Relaxed point defects in Zr5CN4 (I4/m)

Each is one defect in a periodic cell, named by the atoms that it adds and removes. Nearby atoms may have rearranged, and its site needn't be the most stable one. Unless it was free, the lattice is the bulk crystal's, which may come from another functional.

Cu in place of one Zr atom (C8CuN32Zr39), relaxed in r2SCAN:
80
Lattice="-7.2936 7.2936 0 7.2936 0 9.2211 14.5871 14.5871 18.4422" pbc="T T T"
N -1.45 4.374 2.298
Zr -5.131 8.029 2.271
Zr 1.48 2.94 4.645
N 0.736 5.098 4.608
N -2.192 6.56 4.611
Zr -2.942 8.773 4.612
N 4.386 1.447 6.918
Zr 3.661 3.634 6.917
Zr 0.723 5.141 6.918
N 2.918 5.845 6.92
C 0 7.299 6.919
Zr 2.159 8.043 6.944
Zr -0.668 9.473 6.942
N -1.452 11.667 6.921
N 6.488 2.159 9.214
C 3.664 3.631 9.218
Zr 5.857 4.319 9.218
Zr 2.931 5.772 9.217
N 5.099 6.559 9.22
Zr 0.028 7.341 9.217
N 2.215 7.946 9.214
Zr 4.303 8.776 9.219
N 0.708 12.431 9.216
Cu 1.808 10.523 9.511
Zr 8.001 5.114 11.507
Zr 5.124 6.579 11.519
C 7.288 7.284 11.521
N 4.371 8.755 11.521
Zr 6.573 9.462 11.52
Zr 3.643 10.943 11.54
N 5.832 11.678 11.522
N 2.912 13.127 11.525
Zr 2.162 15.283 11.52
N 8.737 2.902 11.601
Zr 10.222 5.807 13.837
Zr 7.299 7.304 13.829
N 9.483 8.031 13.83
N 6.561 9.485 13.833
Zr 8.772 10.231 13.782
C 3.651 10.94 13.832
Zr 5.828 11.65 13.834
N 8.03 12.39 13.828
N 5.104 13.855 13.83
Zr 4.352 16.069 13.83
C 3.648 18.232 13.832
N 8.737 10.194 16.025
Zr 12.418 6.578 16.142
N 11.663 8.753 16.141
Zr 10.89 10.928 16.139
N 10.201 13.123 16.141
C 7.287 14.574 16.139
Zr 9.451 15.281 16.138
Zr 6.57 16.759 16.138
N 5.827 18.971 16.14
Zr 8.008 12.386 16.162
Zr 14.579 7.328 18.441
N 13.824 9.496 18.439
C 11.015 10.964 18.437
Zr 13.138 11.657 18.438
Zr 10.197 13.094 18.439
N 12.39 13.843 18.44
N 9.472 15.302 18.439
Zr 11.622 16.054 18.437
Zr 8.773 17.512 18.438
N 8.031 19.692 18.438
N 16.042 10.203 20.727
Zr 15.305 12.434 20.738
Zr 12.423 13.88 20.747
C 14.59 14.595 20.738
N 11.68 16.038 20.741
Zr 13.905 16.762 20.714
Zr 10.955 18.224 20.741
N 10.21 20.432 20.739
Zr 17.514 13.098 23.048
N 16.776 15.325 23.046
N 13.853 16.779 23.046
Zr 14.593 14.597 23.052
Zr 13.116 18.943 23.053
Zr 19.714 13.876 25.356
N 16.039 17.496 25.361

Cu in place of one C atom (C7CuN32Zr40), relaxed in r2SCAN:
80
Lattice="-7.2936 7.2936 0 7.2936 0 9.2211 14.5871 14.5871 18.4422" pbc="T T T"
N -1.467 4.422 2.305
Zr -4.977 8.055 2.305
Zr 1.466 2.913 4.599
C 3.647 3.647 4.617
N 0.734 5.1 4.615
N -2.193 6.56 4.615
Zr -2.931 8.774 4.618
N 4.38 1.461 6.918
Zr 3.647 3.647 6.916
Zr 0.715 5.119 6.915
N 2.914 5.832 6.918
C 0 7.294 6.881
Zr 2.175 8.009 6.915
Zr -0.715 9.468 6.915
N -1.461 11.674 6.914
Zr 0 7.294 9.108
N 6.553 2.212 9.197
C 3.647 3.647 9.215
Zr 5.813 4.362 9.213
Zr 2.913 5.827 9.233
N 5.1 6.56 9.217
Zr 7.294 7.294 9.223
N 2.212 8.034 9.197
Zr 4.362 8.774 9.213
Zr 1.466 10.207 9.233
N 0.734 12.394 9.217
N 8.757 2.935 11.526
Zr 8.02 5.129 11.526
Zr 5.129 6.567 11.526
C 7.294 7.294 11.526
N 4.422 8.76 11.526
Zr 6.567 9.458 11.526
Zr 3.647 10.94 11.526
N 5.83 11.653 11.526
N 2.871 13.12 11.526
Zr 2.164 15.314 11.526
Zr 10.225 5.813 13.84
Zr 7.294 7.294 13.83
N 9.487 8.027 13.836
N 6.56 9.487 13.836
Zr 8.774 10.225 13.84
C 10.94 10.94 13.838
Zr 5.827 11.674 13.82
Zr 4.38 16.054 13.82
N 8.034 12.375 13.856
N 5.081 13.847 13.856
Zr 7.294 14.587 13.945
Zr 12.412 6.578 16.138
N 11.674 8.755 16.135
N 8.755 10.207 16.139
Zr 10.94 10.94 16.137
Zr 8.009 12.412 16.138
N 10.207 13.126 16.135
Zr 9.468 15.302 16.138
Zr 6.578 16.762 16.138
N 5.832 18.967 16.139
C 7.294 14.587 16.172
N 13.853 9.487 18.438
C 10.94 10.94 18.436
Zr 10.225 13.107 18.434
N 12.375 13.847 18.418
N 9.487 15.321 18.438
Zr 8.774 17.519 18.434
N 8.034 19.668 18.418
Zr 13.121 11.674 18.454
Zr 11.674 16.054 18.454
N 16.054 10.165 20.747
Zr 15.348 12.271 20.747
Zr 12.271 13.826 20.747
Cu 14.587 14.587 20.747
N 11.653 16.051 20.747
Zr 13.826 16.903 20.747
Zr 10.94 18.234 20.747
N 10.228 20.417 20.747
Zr 17.501 13.121 23.041
N 16.799 15.327 23.077
N 13.847 16.799 23.077
Zr 13.107 18.949 23.061
Zr 19.706 13.872 25.357
N 16.048 17.501 25.356

Cu in place of one N atom (C8CuN31Zr40), relaxed in r2SCAN:
80
Lattice="-7.2936 7.2936 0 7.2936 0 9.2211 14.5871 14.5871 18.4422" pbc="T T T"
N -1.484 4.367 2.335
Zr -5.121 8.01 2.311
Zr 1.479 2.927 4.616
N -2.196 6.565 4.611
Zr -2.933 8.773 4.61
C -3.647 10.934 4.607
N 0.737 5.103 4.668
N 4.377 1.456 6.911
Zr 3.644 3.644 6.909
Zr 0.712 5.124 6.924
N 2.915 5.84 6.914
C 0.003 7.296 6.914
Zr 2.172 8.01 6.91
Zr -0.702 9.482 6.927
N -1.484 11.661 6.886
N 6.541 2.163 9.221
Zr 5.72 4.328 9.221
Zr 2.932 5.816 9.221
N 5.066 6.574 9.221
N 2.214 7.983 9.221
Zr 4.365 8.769 9.221
Zr 1.504 10.094 9.221
Cu 0.741 12.401 9.221
Zr 5.146 6.565 11.518
N 4.38 8.749 11.533
Zr 6.575 9.465 11.539
Zr 3.627 10.958 11.52
N 5.838 11.676 11.527
Zr 2.155 15.279 11.518
N 8.764 2.879 11.561
C 7.284 7.311 11.551
N 2.947 13.147 11.562
Zr 8.004 5.111 11.668
Zr 10.234 5.815 13.834
Zr 7.292 7.302 13.835
N 9.491 8.029 13.83
N 6.554 9.484 13.833
Zr 8.772 10.22 13.826
C 10.94 10.934 13.836
Zr 5.804 11.656 13.829
N 8.031 12.396 13.774
N 5.098 13.858 13.832
Zr 4.361 16.067 13.832
Zr 8.004 12.404 15.995
Zr 12.44 6.565 16.145
N 11.673 8.749 16.131
N 8.764 10.173 16.102
Zr 10.92 10.958 16.144
N 10.24 13.147 16.101
C 7.284 14.605 16.112
Zr 9.448 15.279 16.145
Zr 6.575 16.759 16.124
N 5.838 18.969 16.136
Zr 14.538 7.423 18.442
N 13.839 9.53 18.442
C 10.963 10.928 18.442
Zr 13.11 11.655 18.442
Zr 10.34 13.167 18.442
N 12.438 13.863 18.442
Zr 14.588 14.585 18.442
N 9.5 15.359 18.442
Zr 11.662 16.063 18.442
Zr 8.767 17.517 18.442
C 10.904 18.222 18.442
N 8.03 19.689 18.442
N 16.04 10.201 20.749
Zr 15.299 12.417 20.739
C 14.59 14.59 20.749
Zr 13.885 16.775 20.737
N 10.208 20.427 20.749
Zr 12.424 13.877 20.755
N 11.67 16.043 20.753
Zr 10.937 18.231 20.755
Zr 14.586 14.596 23.049
Zr 17.528 13.109 23.051
N 16.784 15.322 23.055
N 13.847 16.778 23.051
Zr 13.097 18.949 23.056
Zr 19.718 13.877 25.351
N 16.04 17.495 25.357
